Relaxed point defects in Cs3GdP2O8 (P21)

Each is one defect in a periodic cell, named by the atoms that it adds and removes. Nearby atoms may have rearranged, and its site needn't be the most stable one. Unless it was free, the lattice is the bulk crystal's, which may come from another functional.

One interstitial O atom (Cs12Gd4O33P8, net moment 28 μB), relaxed in r2SCAN with the lattice free:
57
Lattice="10.4514 -0.0161 0.0007 -0.0161 10.4027 0.0185 -13.7272 10.4417 10.1495" pbc="T T T"
O 0.513 6.336 0.085
O 5.83 8.517 0.085
Cs 6.9 0.994 0.402
Cs 2.677 11.02 0.676
P 0.309 7.052 1.393
O 1.015 8.408 1.489
P 5.723 8.135 1.552
Cs -0.197 3.566 1.671
O 5.967 6.6 1.743
O -1.141 7.057 1.855
O 4.332 8.518 2.114
O 2.436 6.05 2.415
O 6.828 8.795 2.434
O 0.979 6.193 2.639
Cs 4.634 4.041 2.782
Cs -0.845 10.363 2.989
O -3.009 12.553 3.129
O 2.054 12.693 3.095
Gd -2.849 6.771 3.418
Gd 2.505 8.151 3.427
O -2.505 4.558 3.698
O 2.756 10.384 3.832
P 2.383 11.817 4.297
P -2.767 13.524 4.276
Cs -4.611 10.217 4.806
O -4.458 6.625 4.939
O 0.741 8.354 4.886
O -1.708 7.829 5.019
O -6.838 12.407 5.063
O -1.496 13.132 5.075
O -6.86 7.301 5.178
O -3.971 13.554 5.248
O 1.2 11.752 5.274
Cs 1.4 15.331 5.356
P -0.475 8.304 5.834
P -5.643 6.682 5.914
O -0.807 9.746 6.33
O -6.036 15.634 6.351
Gd -0.505 11.951 6.716
Gd -5.734 13.426 6.719
O -0.223 7.387 7.021
O -5.305 7.509 7.146
Cs -2.399 15.576 7.154
Cs -7.844 9.381 7.308
O -4.818 11.465 7.689
O -10.1 13.983 7.714
O -2.363 12.026 8.043
O -7.602 13.553 8.003
Cs -3.028 8.862 8.353
O -9.349 11.762 8.435
P -3.79 12.174 8.632
P -9.016 13.282 8.588
O -4.247 13.666 8.602
Cs -6.065 16.21 9.505
Cs -10.14 16.652 9.728
O -3.812 11.584 10.038
O -9.065 13.712 10.044
